Relaxed structures: Cmcm CrB(010) on Im-3m W(100)

5 cells of CrB(010) on 4 of W(100), with [201] along [001]; the film is strained by −2.5% and −2.7% in the plane and +1.5% along its normal. The learned potential PET-MAD placed the film on the substrate, for up to three pairs of terminations. DFT then relaxed up to 6 Å on each side of the interface, with the rest of the substrate held and the rest of the film rigid, and the same atoms of each slab alone.

The strained slab of Cmcm CrB(010) alone (30 B and 30 Cr atoms), relaxed in r2SCAN+rVV10:
60
Lattice="6.3177 0 0 0 6.3177 0 0 0 24" pbc="T T F"
B 3.516 0.77 6.733
B 6.043 2.034 6.733
B 2.252 3.297 6.733
B 4.779 4.561 6.733
B 0.989 5.824 6.733
Cr 5.411 0.139 7.206
Cr 1.62 1.402 7.206
Cr 4.147 2.666 7.206
Cr 0.357 3.929 7.206
Cr 2.884 5.193 7.206
Cr 3.516 0.77 8.875
Cr 6.043 2.034 8.875
Cr 2.252 3.297 8.875
Cr 4.779 4.561 8.875
Cr 0.989 5.824 8.875
B 5.411 0.139 9.503
B 1.62 1.402 9.503
B 4.147 2.666 9.503
B 0.357 3.929 9.503
B 2.884 5.193 9.503
B 2.252 0.139 10.535
B 4.779 1.402 10.535
B 0.989 2.666 10.535
B 3.516 3.929 10.535
B 6.043 5.193 10.535
Cr 0.357 0.77 11.178
Cr 2.884 2.034 11.178
Cr 5.411 3.297 11.178
Cr 1.62 4.561 11.178
Cr 4.147 5.824 11.178
Cr 2.252 0.139 12.814
Cr 4.779 1.402 12.814
Cr 0.989 2.666 12.814
Cr 3.516 3.929 12.814
Cr 6.043 5.193 12.814
B 0.356 0.77 13.447
B 2.883 2.034 13.447
B 5.411 3.297 13.447
B 1.62 4.561 13.447
B 4.147 5.824 13.447
B 3.515 0.77 14.5
B 6.042 2.033 14.5
B 2.252 3.297 14.5
B 4.779 4.561 14.5
B 0.988 5.824 14.5
Cr 5.41 0.138 15.087
Cr 1.62 1.401 15.087
Cr 4.147 2.665 15.087
Cr 0.356 3.929 15.087
Cr 2.883 5.192 15.087
Cr 3.517 0.771 16.779
Cr 6.045 2.035 16.779
Cr 2.254 3.298 16.779
Cr 4.781 4.562 16.779
Cr 0.99 5.825 16.779
B 5.412 0.139 17.205
B 1.621 1.402 17.205
B 4.148 2.666 17.205
B 0.357 3.929 17.205
B 2.885 5.193 17.205

The interface (30 B, 30 Cr and 32 W atoms), relaxed in r2SCAN+rVV10:
92
Lattice="6.3177 0 0 0 6.3177 0 0 0 36" pbc="T T F"
W 1.586 1.579 6.54
W 4.745 1.579 6.54
W 1.586 4.738 6.54
W 4.745 4.738 6.54
W 0.002 0.001 7.935
W 3.161 0.001 7.935
W 0.002 3.159 7.935
W 3.161 3.159 7.935
W 1.58 1.579 9.585
W 4.739 1.579 9.585
W 1.58 4.738 9.585
W 4.739 4.738 9.585
W 0 0 11.129
W 3.159 0 11.129
W 0 3.159 11.129
W 3.159 3.159 11.129
W 1.58 1.579 12.729
W 4.739 1.579 12.697
W 1.58 4.738 12.702
W 4.739 4.738 12.734
W 6.304 0.006 14.289
W 0.01 3.176 14.288
W 3.175 3.153 14.289
W 3.151 6.301 14.288
W 4.74 1.579 15.746
W 1.581 4.739 15.767
W 1.581 1.579 15.922
W 4.74 4.738 15.986
W 6.007 0.35 17.57
W 3.474 2.808 17.57
W 0.321 3.449 17.557
W 2.843 6.028 17.557
Cr 4.742 4.738 19.295
Cr 3.489 0.991 19.476
Cr 5.994 2.167 19.476
Cr 2.181 3.499 19.473
Cr 0.984 5.978 19.473
B 5.366 0.291 20.012
B 4.117 2.868 20.012
B 0.293 4.093 20.011
B 2.873 5.384 20.01
B 1.583 1.579 20.087
B 3.489 4.123 21.042
B 5.994 5.353 21.042
B 2.232 0.318 21.09
B 4.742 1.579 21.081
B 0.934 2.84 21.09
Cr 0.317 0.929 21.739
Cr 2.849 2.229 21.739
Cr 5.362 3.487 21.726
Cr 1.583 4.738 21.736
Cr 4.122 5.99 21.726
Cr 2.216 0.314 23.354
Cr 4.742 1.579 23.355
Cr 0.95 2.845 23.354
Cr 3.479 4.109 23.351
Cr 6.005 5.367 23.351
B 0.32 0.947 24.003
B 2.847 2.211 24.003
B 5.374 3.475 24.003
B 1.583 4.738 24.003
B 4.11 6.002 24.003
B 3.478 0.948 25.027
B 6.005 2.211 25.027
B 2.215 3.475 25.027
B 4.742 4.738 25.027
B 0.951 6.002 25.027
Cr 5.374 0.317 25.668
Cr 1.583 1.58 25.668
Cr 4.11 2.844 25.668
Cr 0.32 4.107 25.668
Cr 2.847 5.371 25.668
Cr 3.479 0.948 27.277
Cr 6.006 2.211 27.277
Cr 2.215 3.475 27.277
Cr 4.742 4.738 27.277
Cr 0.952 6.002 27.277
B 5.373 0.315 27.95
B 1.582 1.579 27.95
B 4.11 2.842 27.95
B 0.319 4.106 27.95
B 2.846 5.369 27.95
B 2.214 0.315 29.04
B 4.741 1.579 29.04
B 0.95 2.842 29.04
B 3.477 4.106 29.04
B 6.004 5.369 29.04
Cr 0.318 0.949 29.498
Cr 2.845 2.212 29.498
Cr 5.372 3.476 29.498
Cr 1.582 4.74 29.498
Cr 4.109 6.003 29.498

The strained slab of Cmcm CrB(010) alone (30 B and 30 Cr atoms), relaxed in r2SCAN+rVV10:
60
Lattice="6.3177 0 0 0 6.3177 0 0 0 23.04" pbc="T T F"
Cr 3.484 0.947 6.53
Cr 6.011 2.21 6.53
Cr 2.22 3.474 6.53
Cr 4.747 4.737 6.53
Cr 0.957 6.001 6.53
B 5.379 0.315 6.999
B 1.588 1.578 6.999
B 4.115 2.842 6.999
B 0.325 4.105 6.999
B 2.852 5.369 6.999
B 2.22 0.315 8.06
B 4.747 1.578 8.06
B 0.957 2.842 8.06
B 3.484 4.105 8.06
B 6.011 5.369 8.06
Cr 0.325 0.946 8.749
Cr 2.852 2.21 8.749
Cr 5.379 3.474 8.749
Cr 1.588 4.737 8.749
Cr 4.115 6.001 8.749
Cr 2.22 0.315 10.354
Cr 4.747 1.578 10.354
Cr 0.957 2.842 10.354
Cr 3.484 4.105 10.354
Cr 6.011 5.369 10.354
B 0.325 0.946 11.009
B 2.852 2.21 11.009
B 5.379 3.474 11.009
B 1.588 4.737 11.009
B 4.115 6 11.009
B 3.483 0.947 12.033
B 6.011 2.21 12.033
B 2.22 3.474 12.033
B 4.747 4.737 12.033
B 0.956 6.001 12.033
Cr 5.379 0.316 12.674
Cr 1.589 1.579 12.674
Cr 4.116 2.843 12.674
Cr 0.325 4.106 12.674
Cr 2.852 5.37 12.674
Cr 3.484 0.947 14.283
Cr 6.011 2.21 14.283
Cr 2.22 3.474 14.283
Cr 4.747 4.737 14.283
Cr 0.957 6.001 14.283
B 5.378 0.314 14.956
B 1.588 1.578 14.956
B 4.115 2.841 14.956
B 0.324 4.105 14.956
B 2.851 5.368 14.956
B 2.219 0.314 16.047
B 4.746 1.578 16.047
B 0.955 2.841 16.047
B 3.482 4.105 16.047
B 6.01 5.368 16.047
Cr 0.323 0.948 16.504
Cr 2.85 2.211 16.504
Cr 5.377 3.475 16.504
Cr 1.587 4.739 16.504
Cr 4.114 6.002 16.504
